Relaxed structures from a DFT study of these cases:
- a single Ru adatom on TiN(111), with a full layer of NH in the places of the next N
- a 2-atom Ru cluster on TiN(111), with a full layer of NH in the places of the next N
- a 3-atom Ru cluster on TiN(111), with a full layer of NH in the places of the next N
- a 4-atom Ru cluster on TiN(111), with a full layer of NH in the places of the next N
- a 5-atom Ru cluster on TiN(111), with a full layer of NH in the places of the next N
- a 6-atom Ru cluster on TiN(111), with a full layer of NH in the places of the next N

They can include metastable forms and reference structures, such as a clean host or a free molecule. Learned potentials proposed many of the starting structures, and made any amorphous part.

A slab (H12N48O12Ru5Ti48, net moment 1.9 μB), relaxed in r2SCAN+rVV10 with the first 48 atoms held:
125
Lattice="10.3475 0 0 -5.1737 8.9612 0 0 0 28.9" pbc="T T F"
O 1.725 0 2
O 6.898 0 2
O -0.862 1.494 2
O 4.311 1.494 2
O 1.725 2.987 2
O 6.898 2.987 2
O -0.862 4.481 2
O 4.311 4.481 2
O -3.449 5.974 2
O 1.725 5.974 2
O -0.862 7.468 2
O 4.311 7.468 2
Ti 3.449 0 2.95
Ti 8.623 0 2.95
Ti 0.862 1.494 2.95
Ti 6.036 1.494 2.95
Ti -1.725 2.987 2.95
Ti 3.449 2.987 2.95
Ti 0.862 4.481 2.95
Ti 6.036 4.481 2.95
Ti -1.725 5.974 2.95
Ti 3.449 5.974 2.95
Ti -4.312 7.468 2.95
Ti 0.862 7.468 2.95
N 0 0 4.17
N 5.174 0 4.17
N 2.587 1.494 4.17
N 7.761 1.494 4.17
N 0 2.987 4.17
N 5.174 2.987 4.17
N -2.587 4.481 4.17
N 2.587 4.481 4.17
N 0 5.974 4.17
N 5.174 5.974 4.17
N -2.587 7.468 4.17
N 2.587 7.468 4.17
Ti 1.725 0 5.389
Ti 6.898 0 5.389
Ti -0.862 1.494 5.389
Ti 4.311 1.494 5.389
Ti 1.725 2.987 5.389
Ti 6.898 2.987 5.389
Ti -0.862 4.481 5.389
Ti 4.311 4.481 5.389
Ti -3.449 5.974 5.389
Ti 1.725 5.974 5.389
Ti -0.862 7.468 5.389
Ti 4.311 7.468 5.389
N 3.448 0.003 6.611
N 8.622 0 6.612
N 0.865 1.496 6.618
N 6.04 1.495 6.615
N -1.724 2.992 6.613
N 3.456 2.982 6.618
N 0.868 4.482 6.613
N 6.036 4.482 6.617
N -1.729 5.983 6.613
N 3.453 5.972 6.619
N 0.865 7.469 6.609
N 6.03 7.468 6.615
Ti 7.779 1.503 7.844
Ti -0.008 3.007 7.848
Ti 5.186 2.992 7.846
Ti -2.579 4.494 7.825
Ti 2.597 4.468 7.848
Ti -0.001 5.976 7.815
Ti -2.608 7.49 7.842
Ti 2.587 7.462 7.841
Ti 0.003 8.959 7.833
Ti -0.002 0.007 7.857
Ti 2.598 1.486 7.857
Ti 5.179 5.965 7.865
N 6.894 -0.001 9.03
N 1.719 2.982 9.047
N 1.733 5.977 9.046
N -0.875 7.497 9.049
N 4.315 7.458 9.045
N 1.725 0.017 9.091
N -0.85 1.506 9.063
N 4.298 1.473 9.06
N 6.916 3.008 9.075
N -0.87 4.468 9.056
N 4.343 4.484 9.091
N 6.888 5.962 9.057
Ti 0.861 1.535 10.223
Ti 6.026 1.48 10.203
Ti 3.464 3.02 10.226
Ti 0.89 4.538 10.221
Ti -1.694 6.021 10.164
Ti -4.304 7.483 10.244
Ti 3.432 8.958 10.216
Ti 3.462 0.005 10.344
Ti 8.612 2.974 10.294
Ti 6.098 4.492 10.322
Ti 3.46 5.99 10.32
Ti 0.87 7.475 10.278
N 2.576 4.49 11.37
N 0.001 5.975 11.351
N 2.579 7.475 11.362
N 5.125 8.909 11.425
N 0.026 8.952 11.389
N 7.708 1.379 11.466
N 5.109 2.883 11.473
N -2.494 4.516 11.479
N 5.151 6.049 11.537
N -2.605 7.372 11.505
N 2.618 1.61 11.6
N 0.04 3.038 11.607
H -1.601 4.916 11.855
H 7.118 0.898 12.152
H 5.134 2.135 12.183
H 3.05 2.303 12.232
H 0.407 3.811 12.181
H -2.69 6.643 12.237
H 4.562 8.52 12.188
H 5.35 6.718 12.293
H 2.524 4.497 12.39
H 0.011 6.096 12.363
H 2.545 7.466 12.379
H 0.047 8.908 12.414
Ru 0.792 1.361 12.716
Ru 5.324 4.416 12.741
Ru 8.878 2.347 12.799
Ru -2.476 8.926 12.77
Ru 7.453 4.117 13.423

A slab (H12N48O12Ru5Ti48, net moment 2 μB), relaxed in r2SCAN+rVV10 with the first 48 atoms held:
125
Lattice="10.3475 0 0 -5.1737 8.9612 0 0 0 28.9" pbc="T T F"
O 1.725 0 2
O 6.898 0 2
O -0.862 1.494 2
O 4.311 1.494 2
O 1.725 2.987 2
O 6.898 2.987 2
O -0.862 4.481 2
O 4.311 4.481 2
O -3.449 5.974 2
O 1.725 5.974 2
O -0.862 7.468 2
O 4.311 7.468 2
Ti 3.449 0 2.95
Ti 8.623 0 2.95
Ti 0.862 1.494 2.95
Ti 6.036 1.494 2.95
Ti -1.725 2.987 2.95
Ti 3.449 2.987 2.95
Ti 0.862 4.481 2.95
Ti 6.036 4.481 2.95
Ti -1.725 5.974 2.95
Ti 3.449 5.974 2.95
Ti -4.312 7.468 2.95
Ti 0.862 7.468 2.95
N 0 0 4.17
N 5.174 0 4.17
N 2.587 1.494 4.17
N 7.761 1.494 4.17
N 0 2.987 4.17
N 5.174 2.987 4.17
N -2.587 4.481 4.17
N 2.587 4.481 4.17
N 0 5.974 4.17
N 5.174 5.974 4.17
N -2.587 7.468 4.17
N 2.587 7.468 4.17
Ti 1.725 0 5.389
Ti 6.898 0 5.389
Ti -0.862 1.494 5.389
Ti 4.311 1.494 5.389
Ti 1.725 2.987 5.389
Ti 6.898 2.987 5.389
Ti -0.862 4.481 5.389
Ti 4.311 4.481 5.389
Ti -3.449 5.974 5.389
Ti 1.725 5.974 5.389
Ti -0.862 7.468 5.389
Ti 4.311 7.468 5.389
N 3.447 0.001 6.608
N 0.863 1.495 6.614
N 6.039 1.493 6.612
N -1.724 2.991 6.61
N 3.455 2.982 6.615
N 0.867 4.481 6.609
N 6.034 4.481 6.614
N -1.729 5.982 6.609
N 3.452 5.971 6.614
N 0.865 7.469 6.605
N 6.028 7.467 6.613
N 3.447 8.96 6.609
Ti 7.776 1.501 7.839
Ti -0.009 3.003 7.842
Ti 5.184 2.988 7.84
Ti -2.581 4.492 7.82
Ti 2.596 4.468 7.842
Ti -0.003 5.975 7.811
Ti -2.609 7.486 7.837
Ti 2.587 7.46 7.836
Ti 0.001 8.957 7.828
Ti 10.344 0.004 7.851
Ti 2.593 1.484 7.852
Ti 5.177 5.961 7.86
N 1.717 2.979 9.043
N 1.732 5.975 9.042
N -0.878 7.495 9.046
N 4.314 7.457 9.043
N 1.719 8.959 9.026
N 1.722 0.016 9.089
N -0.852 1.504 9.06
N 4.298 1.472 9.057
N 6.914 3.006 9.073
N -0.873 4.466 9.053
N 4.342 4.482 9.087
N 6.886 5.96 9.055
Ti 0.858 1.533 10.218
Ti 6.025 1.475 10.199
Ti 3.46 3.021 10.218
Ti 0.889 4.536 10.216
Ti -1.695 6.018 10.161
Ti -4.304 7.48 10.238
Ti 3.429 8.953 10.214
Ti 3.463 0.001 10.335
Ti 8.609 2.971 10.288
Ti 6.096 4.489 10.314
Ti 3.454 5.987 10.312
Ti 0.868 7.471 10.271
N 0.001 5.973 11.348
N 2.574 4.491 11.367
N 2.578 7.473 11.359
N 5.125 8.904 11.422
N 0.024 8.952 11.387
N 7.704 1.375 11.465
N 5.105 2.886 11.472
N -2.494 4.513 11.473
N 5.15 6.039 11.535
N -2.606 7.371 11.505
N 2.615 1.61 11.589
N 0.039 3.034 11.605
H -1.602 4.92 11.847
H 7.106 0.907 12.153
H 5.119 2.13 12.171
H 3.042 2.311 12.214
H 0.411 3.809 12.173
H -2.697 6.64 12.233
H 4.562 8.52 12.187
H 5.334 6.721 12.281
H 2.528 4.504 12.387
H 0.017 6.098 12.36
H 2.542 7.469 12.376
H 0.053 8.903 12.411
Ru 0.796 1.361 12.717
Ru 5.339 4.409 12.747
Ru 8.878 2.34 12.793
Ru -2.476 8.928 12.762
Ru 7.465 4.111 13.419

A slab (H12N48O12Ru5Ti48, net moment 1.3 μB), relaxed in RPBE with the first 48 atoms held:
125
Lattice="10.3475 0 0 -5.1737 8.9612 0 0 0 28.9" pbc="T T F"
O 1.725 0 2
O 6.898 0 2
O -0.862 1.494 2
O 4.311 1.494 2
O 1.725 2.987 2
O 6.898 2.987 2
O -0.862 4.481 2
O 4.311 4.481 2
O -3.449 5.974 2
O 1.725 5.974 2
O -0.862 7.468 2
O 4.311 7.468 2
Ti 3.449 0 2.95
Ti 8.623 0 2.95
Ti 0.862 1.494 2.95
Ti 6.036 1.494 2.95
Ti -1.725 2.987 2.95
Ti 3.449 2.987 2.95
Ti 0.862 4.481 2.95
Ti 6.036 4.481 2.95
Ti -1.725 5.974 2.95
Ti 3.449 5.974 2.95
Ti -4.312 7.468 2.95
Ti 0.862 7.468 2.95
N 0 0 4.17
N 5.174 0 4.17
N 2.587 1.494 4.17
N 7.761 1.494 4.17
N 0 2.987 4.17
N 5.174 2.987 4.17
N -2.587 4.481 4.17
N 2.587 4.481 4.17
N 0 5.974 4.17
N 5.174 5.974 4.17
N -2.587 7.468 4.17
N 2.587 7.468 4.17
Ti 1.725 0 5.389
Ti 6.898 0 5.389
Ti -0.862 1.494 5.389
Ti 4.311 1.494 5.389
Ti 1.725 2.987 5.389
Ti 6.898 2.987 5.389
Ti -0.862 4.481 5.389
Ti 4.311 4.481 5.389
Ti -3.449 5.974 5.389
Ti 1.725 5.974 5.389
Ti -0.862 7.468 5.389
Ti 4.311 7.468 5.389
N 3.446 -0.001 6.642
N 8.621 0 6.642
N 0.863 1.496 6.648
N 6.039 1.493 6.646
N -1.725 2.992 6.644
N 3.456 2.98 6.648
N 0.865 4.482 6.643
N 6.034 4.48 6.649
N -1.731 5.983 6.644
N 3.452 5.97 6.648
N 0.864 7.469 6.639
N 6.029 7.466 6.646
Ti -0.002 0.005 7.906
Ti 2.594 1.484 7.908
Ti 7.779 1.502 7.894
Ti -0.01 3.005 7.899
Ti 5.184 2.985 7.896
Ti -2.58 4.494 7.879
Ti 2.594 4.465 7.891
Ti -0.008 5.976 7.867
Ti 5.179 5.961 7.917
Ti -2.612 7.487 7.896
Ti 2.588 7.46 7.887
Ti 0.002 8.96 7.885
N 6.893 0.002 9.098
N -0.85 1.505 9.134
N 4.297 1.472 9.136
N 1.719 2.977 9.12
N -0.875 4.466 9.133
N 1.733 5.975 9.111
N 6.886 5.959 9.137
N -0.882 7.493 9.122
N 4.314 7.46 9.114
N 1.722 0.018 9.165
N 6.915 3.007 9.154
N 4.342 4.48 9.16
Ti 0.856 1.529 10.307
Ti 6.024 1.478 10.295
Ti 3.46 3.022 10.312
Ti 0.891 4.539 10.301
Ti -1.691 6.016 10.264
Ti -4.304 7.479 10.332
Ti 3.426 8.956 10.302
Ti 3.468 0 10.436
Ti 8.607 2.97 10.389
Ti 6.1 4.489 10.419
Ti 3.457 5.988 10.402
Ti 0.869 7.472 10.355
N 2.569 4.495 11.482
N 0.006 5.972 11.468
N 2.575 7.47 11.472
N 0.031 8.951 11.509
N 7.718 1.371 11.605
N 5.1 2.892 11.614
N -2.502 4.5 11.641
N -2.611 7.38 11.649
N 5.132 8.905 11.558
N 5.134 6.048 11.673
N 2.616 1.602 11.762
N 0.049 3.021 11.761
H -1.594 4.927 11.971
H 7.094 0.9 12.271
H 5.13 2.115 12.297
H 3.061 2.334 12.346
H 0.44 3.819 12.29
H 4.522 8.532 12.3
H -2.717 6.628 12.36
H 5.329 6.749 12.405
H 2.536 4.525 12.507
H 0.042 6.101 12.483
H 2.541 7.462 12.494
H 0.071 8.886 12.538
Ru 0.796 1.349 12.86
Ru 5.327 4.421 12.886
Ru -2.444 8.92 12.937
Ru 8.885 2.343 12.955
Ru 7.463 4.131 13.623

A slab (H12N48O12Ru5Ti48, net moment 0.9 μB), relaxed in PBEsol with the first 48 atoms held:
125
Lattice="10.3475 0 0 -5.1737 8.9612 0 0 0 28.9" pbc="T T F"
O 1.725 0 2
O 6.898 0 2
O -0.862 1.494 2
O 4.311 1.494 2
O 1.725 2.987 2
O 6.898 2.987 2
O -0.862 4.481 2
O 4.311 4.481 2
O -3.449 5.974 2
O 1.725 5.974 2
O -0.862 7.468 2
O 4.311 7.468 2
Ti 3.449 0 2.95
Ti 8.623 0 2.95
Ti 0.862 1.494 2.95
Ti 6.036 1.494 2.95
Ti -1.725 2.987 2.95
Ti 3.449 2.987 2.95
Ti 0.862 4.481 2.95
Ti 6.036 4.481 2.95
Ti -1.725 5.974 2.95
Ti 3.449 5.974 2.95
Ti -4.312 7.468 2.95
Ti 0.862 7.468 2.95
N 0 0 4.17
N 5.174 0 4.17
N 2.587 1.494 4.17
N 7.761 1.494 4.17
N 0 2.987 4.17
N 5.174 2.987 4.17
N -2.587 4.481 4.17
N 2.587 4.481 4.17
N 0 5.974 4.17
N 5.174 5.974 4.17
N -2.587 7.468 4.17
N 2.587 7.468 4.17
Ti 1.725 0 5.389
Ti 6.898 0 5.389
Ti -0.862 1.494 5.389
Ti 4.311 1.494 5.389
Ti 1.725 2.987 5.389
Ti 6.898 2.987 5.389
Ti -0.862 4.481 5.389
Ti 4.311 4.481 5.389
Ti -3.449 5.974 5.389
Ti 1.725 5.974 5.389
Ti -0.862 7.468 5.389
Ti 4.311 7.468 5.389
N 3.448 0 6.596
N 0.863 1.496 6.6
N 6.039 1.493 6.6
N -1.725 2.989 6.597
N 3.455 2.984 6.602
N 0.868 4.483 6.598
N 6.035 4.481 6.602
N -1.729 5.983 6.597
N 3.451 5.971 6.603
N 0.864 7.468 6.596
N 6.028 7.467 6.6
N 3.446 8.959 6.597
Ti 10.343 0.005 7.825
Ti 2.597 1.488 7.823
Ti 7.776 1.499 7.817
Ti -0.008 3.005 7.816
Ti 5.183 2.986 7.816
Ti -2.579 4.493 7.791
Ti 2.595 4.47 7.82
Ti -0.005 5.977 7.796
Ti 5.174 5.964 7.836
Ti -2.612 7.486 7.814
Ti 2.588 7.456 7.818
Ti 0.003 8.956 7.809
N -0.85 1.503 9.026
N 4.295 1.472 9.026
N 1.72 2.978 9.012
N 6.913 3.003 9.041
N -0.871 4.465 9.024
N 1.737 5.976 9.015
N 6.885 5.962 9.021
N -0.88 7.495 9.016
N 4.317 7.459 9.016
N 1.718 8.958 8.996
N 1.72 0.02 9.056
N 4.341 4.482 9.052
Ti -1.697 6.019 10.123
Ti 0.857 1.534 10.155
Ti 6.014 1.47 10.165
Ti 3.462 3.02 10.182
Ti 8.607 2.973 10.228
Ti 0.895 4.536 10.177
Ti 6.1 4.489 10.248
Ti -4.309 7.478 10.208
Ti 0.869 7.466 10.229
Ti 3.42 8.954 10.169
Ti 3.461 5.985 10.279
Ti -1.708 8.958 10.28
N 2.577 4.49 11.339
N -0.003 5.963 11.316
N 2.575 7.472 11.32
N 7.698 1.364 11.436
N 5.095 2.859 11.442
N -2.49 4.517 11.432
N 0.024 8.949 11.351
N 5.115 8.9 11.401
N 5.153 6.068 11.504
N -2.592 7.345 11.474
N 2.609 1.625 11.582
N 0.063 3.034 11.589
H -1.555 4.919 11.774
H 7.048 0.905 12.102
H 5.13 2.091 12.15
H 0.429 3.856 12.122
H 4.486 8.526 12.137
H 3.085 2.329 12.194
H -2.668 6.614 12.234
H 0.005 6.11 12.334
H 5.404 6.742 12.26
H 2.54 7.469 12.345
H 2.549 4.495 12.369
H 0.001 8.891 12.387
Ru 0.786 1.357 12.616
Ru 5.343 4.422 12.608
Ru 8.872 2.357 12.685
Ru -2.492 8.912 12.661
Ru 7.462 4.13 13.345

A slab (H12N48O12Ru5Ti48, net moment 4.1 μB), relaxed in RPBE with the first 48 atoms held:
125
Lattice="10.3475 0 0 -5.1737 8.9612 0 0 0 28.9" pbc="T T F"
O 1.725 0 2
O 6.898 0 2
O -0.862 1.494 2
O 4.311 1.494 2
O 1.725 2.987 2
O 6.898 2.987 2
O -0.862 4.481 2
O 4.311 4.481 2
O -3.449 5.974 2
O 1.725 5.974 2
O -0.862 7.468 2
O 4.311 7.468 2
Ti 3.449 0 2.95
Ti 8.623 0 2.95
Ti 0.862 1.494 2.95
Ti 6.036 1.494 2.95
Ti -1.725 2.987 2.95
Ti 3.449 2.987 2.95
Ti 0.862 4.481 2.95
Ti 6.036 4.481 2.95
Ti -1.725 5.974 2.95
Ti 3.449 5.974 2.95
Ti -4.312 7.468 2.95
Ti 0.862 7.468 2.95
N 0 0 4.17
N 5.174 0 4.17
N 2.587 1.494 4.17
N 7.761 1.494 4.17
N 0 2.987 4.17
N 5.174 2.987 4.17
N -2.587 4.481 4.17
N 2.587 4.481 4.17
N 0 5.974 4.17
N 5.174 5.974 4.17
N -2.587 7.468 4.17
N 2.587 7.468 4.17
Ti 1.725 0 5.389
Ti 6.898 0 5.389
Ti -0.862 1.494 5.389
Ti 4.311 1.494 5.389
Ti 1.725 2.987 5.389
Ti 6.898 2.987 5.389
Ti -0.862 4.481 5.389
Ti 4.311 4.481 5.389
Ti -3.449 5.974 5.389
Ti 1.725 5.974 5.389
Ti -0.862 7.468 5.389
Ti 4.311 7.468 5.389
N 8.618 0.003 6.634
N 0.862 1.5 6.634
N 6.034 1.492 6.643
N 3.46 2.992 6.646
N 0.864 4.482 6.643
N 3.452 5.972 6.637
N -4.313 7.471 6.639
N 0.853 7.461 6.646
N -1.724 8.958 6.637
N -1.726 2.989 6.65
N 6.042 4.482 6.65
N -1.729 5.97 6.65
Ti 2.589 1.492 7.849
Ti 2.587 7.465 7.849
Ti -0.008 0.015 7.869
Ti 7.74 1.485 7.889
Ti 0.018 3 7.889
Ti 5.198 2.986 7.91
Ti -2.583 4.474 7.924
Ti 2.595 4.487 7.878
Ti -0.011 5.952 7.909
Ti 5.171 5.986 7.882
Ti -2.595 7.476 7.882
Ti -0.009 8.957 7.878
N 1.725 0.013 9.106
N -0.867 1.502 9.105
N 4.331 1.495 9.124
N 1.742 3.007 9.125
N 4.333 4.487 9.128
N -3.449 5.973 9.139
N 1.713 5.958 9.125
N -0.878 7.452 9.128
N 4.3 7.474 9.106
N 1.698 8.956 9.125
N 6.9 2.979 9.15
N -0.856 4.475 9.15
Ti 0.889 1.463 10.308
Ti -1.686 2.92 10.306
Ti 3.431 2.994 10.328
Ti 0.866 7.487 10.328
Ti 3.462 8.923 10.308
Ti 3.46 0.02 10.36
Ti 6.019 4.51 10.393
Ti -1.741 6.004 10.392
Ti 3.427 5.975 10.36
Ti -4.314 7.474 10.361
Ti 6.057 1.518 10.471
Ti 0.831 4.475 10.472
N -0.005 0.009 11.45
N 2.585 1.502 11.456
N 2.593 4.482 11.482
N 5.122 6.017 11.464
N -2.598 7.534 11.464
N 2.581 7.474 11.456
N -0.004 8.956 11.482
N 7.788 1.445 11.579
N 0.028 2.939 11.579
N 5.144 2.991 11.611
N 0.011 6.002 11.611
N -2.845 4.929 11.95
H 8.204 0.948 12.381
H 0.25 2.33 12.381
H 4.504 3.02 12.408
H 0.305 6.572 12.408
H 5.161 0.014 12.502
H 2.565 1.476 12.477
H 2.582 4.498 12.502
H 5.071 6.004 12.486
H 2.612 7.477 12.477
H -2.561 7.572 12.485
H -5.138 8.9 12.47
Ru 7.03 3.086 12.586
Ru -1.014 4.416 12.586
H -3.23 5.596 12.627
Ru -1.59 2.756 14.558
Ru 6.711 3.99 14.906
Ru -1.638 5.144 14.908

A slab (H12N48O12Ru5Ti48, net moment 3.3 μB), relaxed in PBEsol with the first 48 atoms held:
125
Lattice="10.3475 0 0 -5.1737 8.9612 0 0 0 28.9" pbc="T T F"
O 1.725 0 2
O 6.898 0 2
O -0.862 1.494 2
O 4.311 1.494 2
O 1.725 2.987 2
O 6.898 2.987 2
O -0.862 4.481 2
O 4.311 4.481 2
O -3.449 5.974 2
O 1.725 5.974 2
O -0.862 7.468 2
O 4.311 7.468 2
Ti 3.449 0 2.95
Ti 8.623 0 2.95
Ti 0.862 1.494 2.95
Ti 6.036 1.494 2.95
Ti -1.725 2.987 2.95
Ti 3.449 2.987 2.95
Ti 0.862 4.481 2.95
Ti 6.036 4.481 2.95
Ti -1.725 5.974 2.95
Ti 3.449 5.974 2.95
Ti -4.312 7.468 2.95
Ti 0.862 7.468 2.95
N 0 0 4.17
N 5.174 0 4.17
N 2.587 1.494 4.17
N 7.761 1.494 4.17
N 0 2.987 4.17
N 5.174 2.987 4.17
N -2.587 4.481 4.17
N 2.587 4.481 4.17
N 0 5.974 4.17
N 5.174 5.974 4.17
N -2.587 7.468 4.17
N 2.587 7.468 4.17
Ti 1.725 0 5.389
Ti 6.898 0 5.389
Ti -0.862 1.494 5.389
Ti 4.311 1.494 5.389
Ti 1.725 2.987 5.389
Ti 6.898 2.987 5.389
Ti -0.862 4.481 5.389
Ti 4.311 4.481 5.389
Ti -3.449 5.974 5.389
Ti 1.725 5.974 5.389
Ti -0.862 7.468 5.389
Ti 4.311 7.468 5.389
N 8.619 0.002 6.59
N 0.863 1.498 6.59
N 6.032 1.493 6.597
N -1.725 2.988 6.602
N 3.458 2.992 6.6
N 0.865 4.483 6.597
N 6.04 4.483 6.603
N -1.729 5.971 6.603
N 3.45 5.972 6.593
N -4.313 7.471 6.593
N 0.854 7.462 6.6
N -1.723 8.959 6.592
Ti -0.006 0.01 7.796
Ti 5.166 0 7.803
Ti 2.59 1.492 7.778
Ti 7.74 1.482 7.806
Ti 0.02 2.999 7.806
Ti 5.192 2.985 7.828
Ti -2.585 4.477 7.839
Ti 2.591 4.487 7.803
Ti -0.007 5.957 7.828
Ti 5.168 5.988 7.802
Ti -2.596 7.48 7.802
Ti 2.587 7.464 7.778
N 1.725 0.012 9.006
N -0.863 1.494 8.99
N 4.331 1.494 9.022
N 1.746 3.006 9.02
N 6.896 2.98 9.026
N -0.855 4.479 9.026
N 4.327 4.489 9.021
N -3.453 5.98 9.025
N 1.714 5.958 9.022
N -0.877 7.458 9.021
N 4.3 7.473 9.006
N 1.697 8.953 9.02
Ti -1.684 2.917 10.136
Ti 3.458 0.018 10.229
Ti 0.89 1.466 10.176
Ti 3.434 2.992 10.201
Ti 6.016 4.513 10.242
Ti -1.742 6.008 10.241
Ti 3.429 5.975 10.229
Ti -4.317 7.477 10.231
Ti 0.865 7.483 10.201
Ti 3.459 8.924 10.176
Ti 6.056 1.513 10.32
Ti 0.835 4.473 10.321
N -0.01 0.018 11.297
N 2.584 1.504 11.3
N 2.592 4.48 11.321
N 5.129 6.011 11.306
N -2.597 7.525 11.306
N 2.58 7.475 11.3
N -0.002 8.956 11.321
N 7.799 1.461 11.399
N 0.009 2.937 11.399
N 5.154 2.995 11.437
N 0.003 5.995 11.437
N -2.849 4.935 11.73
H 8.293 1.005 12.197
H 0.156 2.281 12.197
H 4.496 3.046 12.228
H 0.287 6.591 12.228
H 5.18 0.045 12.345
H 2.551 1.473 12.323
Ru 7.041 3.094 12.336
Ru -1.026 4.411 12.336
H 2.545 4.498 12.345
H 5.109 5.951 12.333
H -2.534 7.512 12.333
H 2.623 7.488 12.323
H -5.134 8.892 12.321
H -3.229 5.592 12.433
Ru -1.567 2.717 14.196
Ru 6.763 3.957 14.598
Ru -1.635 5.083 14.599

A slab (H12N48O12Ru6Ti48, net moment 6.3 μB), relaxed in r2SCAN+rVV10 with the first 48 atoms held:
126
Lattice="10.3475 0 0 -5.1737 8.9612 0 0 0 28.9" pbc="T T F"
O 1.725 0 2
O 6.898 0 2
O -0.862 1.494 2
O 4.311 1.494 2
O 1.725 2.987 2
O 6.898 2.987 2
O -0.862 4.481 2
O 4.311 4.481 2
O -3.449 5.974 2
O 1.725 5.974 2
O -0.862 7.468 2
O 4.311 7.468 2
Ti 3.449 0 2.95
Ti 8.623 0 2.95
Ti 0.862 1.494 2.95
Ti 6.036 1.494 2.95
Ti -1.725 2.987 2.95
Ti 3.449 2.987 2.95
Ti 0.862 4.481 2.95
Ti 6.036 4.481 2.95
Ti -1.725 5.974 2.95
Ti 3.449 5.974 2.95
Ti -4.312 7.468 2.95
Ti 0.862 7.468 2.95
N 0 0 4.17
N 5.174 0 4.17
N 2.587 1.494 4.17
N 7.761 1.494 4.17
N 0 2.987 4.17
N 5.174 2.987 4.17
N -2.587 4.481 4.17
N 2.587 4.481 4.17
N 0 5.974 4.17
N 5.174 5.974 4.17
N -2.587 7.468 4.17
N 2.587 7.468 4.17
Ti 1.725 0 5.389
Ti 6.898 0 5.389
Ti -0.862 1.494 5.389
Ti 4.311 1.494 5.389
Ti 1.725 2.987 5.389
Ti 6.898 2.987 5.389
Ti -0.862 4.481 5.389
Ti 4.311 4.481 5.389
Ti -3.449 5.974 5.389
Ti 1.725 5.974 5.389
Ti -0.862 7.468 5.389
Ti 4.311 7.468 5.389
N 3.446 0.004 6.602
N 0.862 1.494 6.61
N 6.032 1.499 6.602
N -1.718 2.991 6.61
N 3.447 2.99 6.616
N 0.869 4.48 6.615
N 6.035 4.482 6.609
N -1.722 5.97 6.603
N 3.448 5.97 6.616
N 0.863 7.468 6.603
N 6.03 7.464 6.611
N 3.452 8.958 6.604
Ti 5.172 0.003 7.806
Ti 10.342 0.002 7.82
Ti 2.574 1.487 7.829
Ti 7.761 1.489 7.786
Ti 0.014 2.985 7.844
Ti 5.185 3.001 7.832
Ti -2.587 4.488 7.815
Ti -0.005 5.983 7.818
Ti 5.169 5.962 7.845
Ti -2.58 7.464 7.787
Ti 2.581 7.477 7.823
Ti 2.59 4.478 7.861
N 6.9 0.011 9.032
N -0.845 1.492 9.047
N 4.305 1.502 9.032
N 6.919 3.004 9.044
N -0.85 4.489 9.042
N 6.89 5.961 9.046
N -0.873 7.476 9.033
N 4.301 7.462 9.047
N -3.475 8.953 9.049
N 1.727 2.972 9.062
N 4.319 4.473 9.066
N 1.724 5.978 9.053
Ti 6.054 1.46 10.214
Ti 8.605 2.99 10.235
Ti -4.305 7.478 10.245
Ti -1.712 8.929 10.224
Ti 8.633 0.016 10.276
Ti 3.475 2.926 10.255
Ti 0.838 4.504 10.28
Ti -1.739 5.971 10.266
Ti 3.446 6.005 10.278
Ti 0.863 7.465 10.275
Ti 0.879 1.521 10.39
Ti 6.012 4.473 10.372
N 5.173 0.004 11.326
N 7.759 1.497 11.33
N -0.041 6.005 11.342
N -2.59 7.468 11.333
N 2.578 7.521 11.341
N 2.631 1.417 11.431
N 5.234 2.922 11.437
N -2.579 4.482 11.355
N 5.172 8.954 11.357
N -0.065 3 11.466
N 5.188 6.017 11.479
N 2.375 4.872 11.728
H 2.976 0.92 12.264
H 7.729 1.479 12.346
H 5.456 2.328 12.253
H -0.698 3.026 12.266
H 5.468 6.565 12.293
H -2.544 7.474 12.349
H 0.024 8.918 12.344
H 0.029 0.044 12.373
Ru 1.802 3.049 12.359
Ru 4.192 4.398 12.377
H -2.586 4.501 12.371
H 1.974 5.543 12.394
H -0.084 5.963 12.363
H 2.616 7.54 12.359
Ru 3.919 2.689 14.326
Ru 1.152 4.298 14.546
Ru 1.748 2.064 14.702
Ru 3.341 4.918 14.664
